Relaxed crystal structures

Ba6HfO8 (Fm-3m), relaxed in PBE0:
{"group": "Fm-3m", "cell": {"a": 10.744}, "sites": [["Ba", "24d", 0, 0.25, 0.25], ["Hf", "4a", 0, 0, 0], ["O", "8c", 0.25, 0.25, 0.25], ["O", "24e", 0.1997, 0, 0]]}

BaO2 (I4/mmm), relaxed in PBE0:
{"group": "I4/mmm", "cell": {"a": 3.804, "c": 6.853}, "sites": [["Ba", "2a", 0, 0, 0], ["O", "4e", 0, 0, 0.3936]]}

BaO (Fm-3m), relaxed in PBE0:
{"group": "Fm-3m", "cell": {"a": 5.531}, "sites": [["Ba", "4a", 0, 0, 0], ["O", "4b", 0.5, 0.5, 0.5]]}

BaO3 (Aea2), relaxed in PBE0:
{"group": "Aea2", "cell": {"a": 6.019, "b": 7.06, "c": 6.391}, "sites": [["Ba", "4a", 0, 0, 0], ["O", "4a", 0, 0, 0.4794], ["O", "8b", 0.1017, 0.1386, 0.6101]]}

Ba(O2)2 (P-1), relaxed in PBE0:
{"group": "P-1", "cell": {"a": 4.133, "b": 5.098, "c": 8.994, "alpha": 89.36, "beta": 89.84, "gamma": 69.7}, "sites": [["Ba", "2i", 0.1945, 0.4212, 0.2522], ["O", "2i", 0.1292, 0.0054, 0.7787], ["O", "2i", 0.3396, 0.0991, 0.7038], ["O", "2i", 0.3491, 0.577, 0.5261], ["O", "2i", 0.4001, 0.4484, 0.9631]]}

Ba2Hf3O8 (C2/m), relaxed in PBE0:
{"group": "C2/m", "cell": {"a": 12.536, "b": 6.568, "c": 5.525, "beta": 110.37}, "sites": [["Ba", "4i", 0.2814, 0, 0.8352], ["Hf", "2a", 0, 0, 0], ["Hf", "4h", 0, 0.2616, 0.5], ["O", "4i", 0.0905, 0, 0.4019], ["O", "4i", 0.4001, 0, 0.5294], ["O", "8j", 0.095, 0.2151, 0.8854]]}

Ba2HfO4 (I4/mmm), relaxed in PBE0:
{"group": "I4/mmm", "cell": {"a": 4.167, "c": 13.435}, "sites": [["Ba", "4e", 0, 0, 0.3523], ["Hf", "2a", 0, 0, 0], ["O", "4c", 0, 0.5, 0], ["O", "4e", 0, 0, 0.1564]]}

Ba3Hf2O7 (I4/mmm), relaxed in PBE0:
{"group": "I4/mmm", "cell": {"a": 4.173, "c": 21.765}, "sites": [["Ba", "2a", 0, 0, 0], ["Ba", "4e", 0, 0, 0.1862], ["Hf", "4e", 0, 0, 0.403], ["O", "2b", 0, 0, 0.5], ["O", "4e", 0, 0, 0.3076], ["O", "8g", 0, 0.5, 0.096]]}

Ba2Hf7O16 (R-3), relaxed in PBE0:
{"group": "R-3", "cell": {"a": 6.435, "c": 27.025}, "sites": [["Ba", "6c", 0, 0, 0.3339], ["Hf", "3a", 0, 0, 0], ["Hf", "18f", 0.0027, 0.3669, 0.8836], ["O", "6c", 0, 0, 0.2338], ["O", "6c", 0, 0, 0.4326], ["O", "18f", 0.0051, 0.2683, 0.9551], ["O", "18f", 0.0127, 0.2861, 0.1374]]}

BaHf15O31 (P1), relaxed in PBE0:
{"group": "P1", "cell": {"a": 6.929, "b": 7.93, "c": 10.327, "alpha": 89.82, "beta": 89.41, "gamma": 87.6}, "sites": [["Ba", "1a", -0.005, 0.0133, 0.0068], ["Hf", "1a", 0.2208, 0.7654, 0.271], ["Hf", "1a", 0.2332, 0.7459, 0.75], ["Hf", "1a", 0.2354, 0.3302, 0.2981], ["Hf", "1a", 0.2366, 0.328, 0.807], ["Hf", "1a", 0.4604, 0.0271, 0.5498], ["Hf", "1a", 0.4767, 0.0277, 0.0618], ["Hf", "1a", 0.4885, 0.5877, 0.0181], ["Hf", "1a", 0.4949, 0.5735, 0.5074], ["Hf", "1a", 0.7007, 0.8295, 0.7909], ["Hf", "1a", 0.7216, 0.2697, 0.7696], ["Hf", "1a", 0.7243, 0.2745, 0.2614], ["Hf", "1a", 0.737, 0.8338, 0.3027], ["Hf", "1a", 0.9677, 0.5133, 0.5535], ["Hf", "1a", 0.9689, 0.5167, 0.0499], ["Hf", "1a", 0.9807, 0.0805, 0.5168], ["O", "1a", 0.0084, 0.3073, 0.1723], ["O", "1a", 0.0123, 0.892, 0.3853], ["O", "1a", 0.0166, 0.2873, 0.6613], ["O", "1a", 0.1865, 0.5687, 0.9067], ["O", "1a", 0.1869, 0.9552, 0.6379], ["O", "1a", 0.1898, 0.5526, 0.4102], ["O", "1a", 0.2376, 0.9684, 0.1647], ["O", "1a", 0.2607, 0.1459, 0.4375], ["O", "1a", 0.264, 0.5464, 0.1524], ["O", "1a", 0.2667, 0.5343, 0.6484], ["O", "1a", 0.291, 0.149, 0.9332], ["O", "1a", 0.4237, 0.8065, 0.8994], ["O", "1a", 0.4428, 0.208, 0.684], ["O", "1a", 0.4447, 0.8043, 0.4059], ["O", "1a", 0.4452, 0.2315, 0.1783], ["O", "1a", 0.5047, 0.7854, 0.6533], ["O", "1a", 0.5169, 0.3949, 0.3763], ["O", "1a", 0.5171, 0.4127, 0.8721], ["O", "1a", 0.533, 0.7809, 0.1565], ["O", "1a", 0.6726, 0.0493, 0.896], ["O", "1a", 0.6889, 0.0595, 0.4172], ["O", "1a", 0.6943, 0.457, 0.6304], ["O", "1a", 0.6961, 0.4598, 0.1226], ["O", "1a", 0.7381, 0.0445, 0.1708], ["O", "1a", 0.7673, 0.034, 0.6595], ["O", "1a", 0.7687, 0.6433, 0.439], ["O", "1a", 0.7741, 0.6793, 0.9419], ["O", "1a", 0.9335, 0.309, 0.4144], ["O", "1a", 0.9387, 0.3285, 0.8995], ["O", "1a", 0.9459, 0.7113, 0.7019], ["O", "1a", 0.9491, 0.7209, 0.1813]]}

HfO2 (P21/c), relaxed in PBE0:
{"group": "P2_1/c", "cell": {"a": 5.126, "b": 5.177, "c": 5.3, "beta": 99.53}, "sites": [["Hf", "4e", 0.2244, 0.0413, 0.2923], ["O", "4e", 0.0504, 0.7428, 0.5216], ["O", "4e", 0.4311, 0.169, 0.6531]]}
